Relaxed surfaces of SbCu3 (Pmmn)

Miller indices refer to the conventional cell with roughly a = 5.5 Å, b = 4.3 Å, c = 4.8 Å. A slab's termination, or an adsorbate's site, needn't be the most stable one. Unless it was free, the lattice is the bulk crystal's, which may come from another functional.

A (112) slab (36 Cu and 12 Sb atoms), relaxed in PBEsol with the first 18 atoms held:
48
Lattice="6.8328 0 0 1.643 8.3376 0 0 0 26.1875" pbc="T T F"
Cu 8.253 7.709 11.009
Cu 2.687 5.48 11.159
Sb 5.059 4.21 11.479
Cu 1.865 0.671 11.999
Cu 6.357 1.753 11.968
Cu 7.178 5.737 12.21
Cu 4.837 6.819 12.179
Sb 1.643 3.28 12.699
Cu 4.015 2.01 13.019
Cu 6.925 8.118 13.169
Sb 2.465 6.848 13.489
Cu 6.103 3.309 14.009
Cu 3.762 4.391 13.977
Cu 2.94 0.038 14.22
Cu 0.599 1.119 14.188
Sb 5.881 5.918 14.708
Cu 1.421 4.648 15.028
Cu 2.687 2.419 15.178
Sb 7.011 2.402 7.511
Sb 5.079 7.121 7.634
Cu 1.107 0.008 7.84
Cu 2.309 3.62 8.289
Cu 5.564 0.284 8.46
Cu 3.089 1.284 8.508
Sb 1.652 6.133 8.696
Cu 4.151 5.071 9.092
Cu 5.076 2.732 9.18
Cu 0.797 1.439 9.865
Cu 7.301 3.965 10.042
Cu 6.163 6.327 9.971
Cu 3.731 7.476 9.977
Cu 2.876 2.902 10.46
Sb 4.25 0.559 10.778
Sb 5.048 1.232 15.409
Cu 8.065 7.226 15.728
Cu 3.639 6.163 16.145
Cu 7.209 2.652 16.21
Cu 4.777 3.801 16.217
Cu 1.668 0.352 16.323
Cu 5.864 7.396 17.007
Cu 6.789 5.057 17.096
Sb 2.455 3.995 17.491
Cu 6.209 0.507 17.68
Cu 3.734 1.507 17.728
Cu 1.799 6.508 17.899
Cu 1.358 1.783 18.348
Sb 5.862 3.007 18.553
Sb 3.929 7.726 18.677

A (001) slab (18 Cu and 6 Sb atoms), relaxed in PBEsol:
24
Lattice="4.2108 0 0 0 5.3812 0 0 0 27.9039" pbc="T T F"
Sb 0 0 7.188
Cu 0 2.691 7.652
Cu 2.105 1.362 8.178
Cu 2.105 4.02 8.178
Cu 0 1.271 9.674
Cu 0 4.111 9.674
Cu 2.105 0 10.342
Sb 2.105 2.691 10.64
Sb 0 0 12.224
Cu 0 2.691 12.522
Cu 2.105 1.371 13.216
Cu 2.105 4.011 13.216
Cu 0 1.32 14.688
Cu 0 4.061 14.688
Cu 2.105 0 15.382
Sb 2.105 2.691 15.68
Sb 0 0 17.264
Cu 0 2.691 17.562
Cu 2.105 1.42 18.23
Cu 2.105 3.961 18.23
Cu 0 1.329 19.726
Cu 0 4.052 19.726
Cu 2.105 0 20.252
Sb 2.105 2.691 20.716
